Relaxed surfaces of BaO2 (I4/mmm)

Miller indices refer to the conventional cell with roughly a = 3.8 Å, c = 6.8 Å. A slab's termination, or an adsorbate's site, needn't be the most stable one. Unless it was free, the lattice is the bulk crystal's, which may come from another functional.

A (001) slab with F added as an adsorbate (12 Ba, 1 F and 24 O atoms, net moment 1 μB), relaxed in r2SCAN with the first 20 atoms held:
37
Lattice="7.6202 0 0 0 7.6202 0 0 0 24.1378" pbc="T T F"
O 0 0 6.653
O 3.81 0 6.653
O 0 3.81 6.653
O 3.81 3.81 6.653
Ba 1.905 1.905 7.423
Ba 5.715 1.905 7.423
Ba 1.905 5.715 7.423
Ba 5.715 5.715 7.423
O 0 0 8.144
O 3.81 0 8.144
O 0 3.81 8.144
O 3.81 3.81 8.144
O 1.905 1.905 10.08
O 5.715 1.905 10.08
O 1.905 5.715 10.08
O 5.715 5.715 10.08
Ba 0 0 10.819
Ba 3.81 0 10.819
Ba 0 3.81 10.819
Ba 3.81 3.81 10.819
O 1.878 1.905 11.566
O 5.744 1.905 11.566
O 1.909 5.716 11.553
O 5.711 5.715 11.553
O 3.813 0.09 13.518
O 3.813 3.723 13.518
O 0.003 3.86 13.53
O 0.003 7.572 13.531
Ba 2.06 5.716 14.16
Ba 5.567 5.716 14.16
Ba 1.914 1.907 14.45
Ba 5.711 1.907 14.449
O 0.003 4.276 14.879
O 0.003 7.156 14.879
O 3.813 0.001 15.007
O 3.813 3.812 15.006
F 0.002 1.906 16.006

A (001) slab (12 Ba and 24 O atoms), relaxed in r2SCAN with the first 20 atoms held:
36
Lattice="7.6202 0 0 0 7.6202 0 0 0 24.1378" pbc="T T F"
O 0 0 6.653
O 3.81 0 6.653
O 0 3.81 6.653
O 3.81 3.81 6.653
Ba 1.905 1.905 7.423
Ba 5.715 1.905 7.423
Ba 1.905 5.715 7.423
Ba 5.715 5.715 7.423
O 0 0 8.144
O 3.81 0 8.144
O 0 3.81 8.144
O 3.81 3.81 8.144
O 1.905 1.905 10.08
O 5.715 1.905 10.08
O 1.905 5.715 10.08
O 5.715 5.715 10.08
Ba 0 0 10.819
Ba 3.81 0 10.819
Ba 0 3.81 10.819
Ba 3.81 3.81 10.819
O 1.901 1.905 11.559
O 5.715 1.905 11.559
O 1.905 5.716 11.558
O 5.709 5.715 11.558
O 3.8 0.004 13.5
O 3.8 3.809 13.5
O 7.609 3.818 13.495
O 7.609 7.615 13.496
Ba 1.896 1.907 14.21
Ba 5.703 1.907 14.211
Ba 1.895 5.716 14.225
Ba 5.703 5.716 14.227
O 7.609 0.009 14.986
O 3.798 3.814 14.991
O 7.609 3.803 14.985
O 3.798 7.619 14.991

A (001) slab with F added as an adsorbate (12 Ba, 1 F and 24 O atoms, net moment 1 μB), relaxed in HSE06+D4 with the first 20 atoms held:
37
Lattice="7.6202 0 0 0 7.6202 0 0 0 24.1378" pbc="T T F"
O 0 0 6.653
O 3.81 0 6.653
O 0 3.81 6.653
O 3.81 3.81 6.653
Ba 1.905 1.905 7.423
Ba 5.715 1.905 7.423
Ba 1.905 5.715 7.423
Ba 5.715 5.715 7.423
O 0 0 8.144
O 3.81 0 8.144
O 0 3.81 8.144
O 3.81 3.81 8.144
O 1.905 1.905 10.08
O 5.715 1.905 10.08
O 1.905 5.715 10.08
O 5.715 5.715 10.08
Ba 0 0 10.819
Ba 3.81 0 10.819
Ba 0 3.81 10.819
Ba 3.81 3.81 10.819
O 1.878 1.924 11.544
O 5.743 1.927 11.544
O 1.907 5.7 11.534
O 5.714 5.702 11.533
O 0.005 0.031 13.464
O 3.81 0.064 13.493
O 3.801 3.728 13.487
O 7.616 3.873 13.55
Ba 2.044 5.774 14.124
Ba 5.557 5.757 14.12
Ba 5.714 1.832 14.413
Ba 1.928 1.853 14.398
O 7.619 4.238 14.828
O 7.603 7.118 14.815
O 3.812 3.826 14.952
O 3.809 7.612 14.958
F 0.015 2.056 15.936

A (001) slab (12 Ba and 24 O atoms), relaxed in HSE06+D4 with the first 20 atoms held:
36
Lattice="7.6202 0 0 0 7.6202 0 0 0 24.1378" pbc="T T F"
O 0 0 6.653
O 3.81 0 6.653
O 0 3.81 6.653
O 3.81 3.81 6.653
Ba 1.905 1.905 7.423
Ba 5.715 1.905 7.423
Ba 1.905 5.715 7.423
Ba 5.715 5.715 7.423
O 0 0 8.144
O 3.81 0 8.144
O 0 3.81 8.144
O 3.81 3.81 8.144
O 1.905 1.905 10.08
O 5.715 1.905 10.08
O 1.905 5.715 10.08
O 5.715 5.715 10.08
Ba 0 0 10.819
Ba 3.81 0 10.819
Ba 0 3.81 10.819
Ba 3.81 3.81 10.819
O 1.905 1.905 11.537
O 5.715 1.905 11.537
O 1.905 5.715 11.537
O 5.715 5.715 11.537
O 0 0 13.458
O 3.81 0 13.458
O 0 3.81 13.458
O 3.81 3.81 13.458
Ba 1.905 1.905 14.167
Ba 5.715 1.905 14.167
Ba 1.905 5.715 14.167
Ba 5.715 5.715 14.167
O 0 0 14.926
O 3.81 0 14.926
O 0 3.81 14.926
O 3.81 3.81 14.926

A (001) slab with F added as an adsorbate (12 Ba, 1 F and 24 O atoms, net moment 1 μB), relaxed in HSE06+D4 with the first 20 atoms held:
37
Lattice="7.6202 0 0 0 7.6202 0 0 0 24.1378" pbc="T T F"
O 0 0 6.653
O 3.81 0 6.653
O 0 3.81 6.653
O 3.81 3.81 6.653
Ba 1.905 1.905 7.423
Ba 5.715 1.905 7.423
Ba 1.905 5.715 7.423
Ba 5.715 5.715 7.423
O 0 0 8.144
O 3.81 0 8.144
O 0 3.81 8.144
O 3.81 3.81 8.144
O 1.905 1.905 10.08
O 5.715 1.905 10.08
O 1.905 5.715 10.08
O 5.715 5.715 10.08
Ba 0 0 10.819
Ba 3.81 0 10.819
Ba 0 3.81 10.819
Ba 3.81 3.81 10.819
O 1.861 1.905 11.544
O 5.762 1.905 11.544
O 1.915 5.716 11.532
O 5.705 5.715 11.532
O 3.818 0.09 13.474
O 3.818 3.722 13.474
O 0.014 3.884 13.535
O 0.014 7.548 13.536
Ba 2.081 5.716 14.117
Ba 5.552 5.716 14.118
Ba 1.929 1.907 14.381
Ba 5.703 1.907 14.373
O 0.006 4.373 14.836
O 0.006 7.059 14.836
O 3.819 0.01 14.939
O 3.819 3.802 14.939
F 0.003 1.906 15.881
